Relaxed crystal structures

K2P2O5F2 (C2/c), relaxed in r2SCAN+rVV10:
{"group": "C2/c", "cell": {"a": 12.365, "b": 7.422, "c": 7.171, "beta": 93.34}, "sites": [["K", "8f", 0.141, 0.133, 0.3718], ["P", "8f", 0.0995, 0.3075, 0.8644], ["O", "4e", 0, 0.5952, 0.25], ["O", "8f", 0.061, 0.2034, 0.0241], ["O", "8f", 0.1728, 0.2188, 0.7359], ["F", "8f", 0.1563, 0.4851, 0.94]]}

KLiBe2F6 (P1), relaxed in r2SCAN+rVV10:
{"group": "P1", "cell": {"a": 8.282, "b": 5.206, "c": 6.884, "alpha": 91.56, "beta": 122.07, "gamma": 87.28}, "sites": [["K", "1a", 0.37, 0.37, 0.33], ["K", "1a", 0.6377, 0.8319, 0.8174], ["Li", "1a", 0.1512, 0.8491, 0.2928], ["Be", "1a", 0.9327, 0.3323, 1.0408], ["Be", "1a", 0.1387, 0.6835, 0.668], ["Be", "1a", 0.9307, 0.1978, 0.6133], ["Be", "1a", 0.4278, 0.8512, 1.1145], ["Li", "1a", 0.6327, 0.3314, 0.1457], ["F", "1a", 0.2483, 0.6921, -0.0669], ["F", "1a", 0.7164, 0.3154, 0.9404], ["F", "1a", 0.0542, 0.1707, 0.2552], ["F", "1a", 0.9894, 0.6139, 1.0825], ["F", "1a", 0.3981, 0.8745, 0.3206], ["F", "1a", 0.9784, 0.2001, 0.8646], ["F", "1a", 0.0249, 0.4348, 0.5852], ["F", "1a", 1.0039, 0.9301, 0.5744], ["F", "1a", 0.2746, 0.6873, 0.5805], ["F", "1a", 0.7174, 0.2282, 0.4456], ["F", "1a", 0.4287, 0.1094, 1.0157], ["F", "1a", 0.5992, 0.6782, 1.1658]]}

K2Li2Be3F10 (P21212), relaxed in r2SCAN+rVV10:
{"group": "P2_12_12", "cell": {"a": 9.178, "b": 9.446, "c": 6.189}, "sites": [["K", "4c", 0.2407, 0.2581, 0.131], ["Be", "2a", 0, 0, 0.0176], ["Be", "4c", 0.8428, 0.1154, 0.3648], ["Li", "4c", 0.1166, 0.1358, 0.6264], ["F", "4c", 0.2091, 0.2987, 0.6964], ["F", "4c", 0.9237, 0.1727, 0.5625], ["F", "4c", 0.1931, 0.0418, 0.3925], ["F", "4c", 0.1343, 0.0411, 0.8877], ["F", "4c", 0.9537, 0.1314, 0.1596]]}

KLiBeF4 (C2/c), relaxed in r2SCAN+rVV10:
{"group": "I2/a", "cell": {"a": 9.071, "b": 9.906, "c": 9.74, "beta": 79.23}, "sites": [["K", "4b", 0.5, 0.5, 0], ["K", "4d", 0.25, 0.25, 0.75], ["Li", "8f", 0.4383, 0.852, 0.1161], ["Be", "8f", 0.4259, 0.8954, 0.8078], ["F", "8f", 0.5107, 0.85, 0.9242], ["F", "8f", 0.2408, 0.8727, 0.1626], ["F", "8f", 0.5439, -0.0484, 0.2307], ["F", "8f", 0.504, 0.8169, 0.6708]]}

KLiBe2F6 (P42/n), relaxed in r2SCAN+rVV10:
{"group": "P4_2/n", "origin": 1, "cell": {"a": 12.323, "c": 7.384}, "sites": [["K", "8g", 0.1551, 0.2281, 0.0135], ["Be", "8g", 0.3442, 0.4197, 0.0055], ["Li", "8g", 0.338, 0.0561, 0.2061], ["Be", "8g", 0.3214, 0.0599, 0.7841], ["F", "8g", 0.4561, 0.3625, -0.0105], ["F", "8g", 0.2766, 0.0577, 0.9791], ["F", "8g", 0.0558, 0.3435, 0.2752], ["F", "8g", 0.0862, 0.3608, 0.7462], ["F", "8g", 0.2187, 0.1194, 0.3301], ["F", "8g", 0.2204, 0.111, 0.6696]]}

KLiBe2F6 (I4), relaxed in r2SCAN+rVV10:
{"group": "I4", "cell": {"a": 12.324, "c": 7.348}, "sites": [["K", "8c", 0.1583, 0.2271, 0], ["Be", "8c", 0.3436, 0.4207, 0.9809], ["Li", "8c", 0.3424, 0.0556, 0.1969], ["Be", "8c", 0.3167, 0.054, 0.7742], ["F", "8c", 0.4552, 0.3626, -0.0247], ["F", "8c", 0.2756, 0.0531, 0.9722], ["F", "8c", 0.3338, 0.9384, 0.7119], ["F", "8c", 0.371, 0.9127, 0.2416], ["F", "8c", 0.2255, 0.1184, 0.3235], ["F", "8c", 0.2148, 0.109, 0.6641]]}

KLiBe2F6 (I4), relaxed in r2SCAN:
{"group": "I4", "cell": {"a": 12.407, "c": 7.424}, "sites": [["K", "8c", 0.1582, 0.2287, 0], ["Be", "8c", 0.3432, 0.4232, 0.9845], ["Li", "8c", 0.3416, 0.0553, 0.1981], ["Be", "8c", 0.3179, 0.0542, 0.7767], ["F", "8c", 0.4537, 0.364, 0.9822], ["F", "8c", 0.2769, 0.0557, 0.9729], ["F", "8c", 0.336, 0.9384, 0.7201], ["F", "8c", 0.3709, 0.9127, 0.2411], ["F", "8c", 0.2244, 0.1145, 0.3265], ["F", "8c", 0.2167, 0.1065, 0.6644]]}

KLiBe2F6 (C2/c), relaxed in r2SCAN+rVV10:
{"group": "C2/c", "cell": {"a": 9.477, "b": 9.197, "c": 5.109, "beta": 103.44}, "sites": [["K", "4e", 0, 0.3, 0.25], ["Li", "4e", 0, 0.9125, 0.25], ["Be", "8f", 0.2818, 0.0858, 0.197], ["F", "8f", 0.118, 0.0672, 0.126], ["F", "8f", 0.3447, 0.2363, 0.2605], ["F", "8f", 0.3437, 0.0117, 0.9643]]}

KLiBe2F6 (I-42d), relaxed in r2SCAN+rVV10:
{"group": "I-42d", "cell": {"a": 12.542, "c": 12.612}, "sites": [["K", "16e", 0.8957, 0.1436, 0.2704], ["Li", "16e", 0.3417, 0.6759, 0.2517], ["Be", "16e", 0.8888, 0.5993, 0.7988], ["Be", "16e", 0.4228, 0.1313, 0.7278], ["F", "16e", 0.9457, 0.1276, 0.6596], ["F", "16e", 0.3171, 0.192, 0.2675], ["F", "16e", 0.8936, 0.5408, 0.3126], ["F", "16e", 0.1568, 0.3783, 0.1387], ["F", "16e", 0.7389, 0.4216, 0.5306], ["F", "16e", 0.1321, 1.0092, 0.5366]]}

K2Li(BF4)3 (P-3c1), relaxed in r2SCAN+rVV10:
{"group": "P-3c1", "cell": {"a": 8.139, "c": 8.347}, "sites": [["K", "4d", "1/3", "2/3", 0.0689], ["Li", "2b", 0, 0, 0], ["B", "6f", 0.285, 0, 0.25], ["F", "12g", 0.0915, 0.2349, 0.1346], ["F", "12g", 0.134, 0.4534, 0.3256]]}

K2Na(BF4)3 (P-3c1), relaxed in r2SCAN+rVV10:
{"group": "P-3c1", "cell": {"a": 8.318, "c": 8.401}, "sites": [["K", "4d", "1/3", "2/3", 0.0757], ["Na", "2b", 0, 0, 0], ["B", "6f", 0.311, 0, 0.25], ["F", "12g", 0.101, 0.2662, 0.1435], ["F", "12g", 0.1223, 0.4709, 0.3352]]}
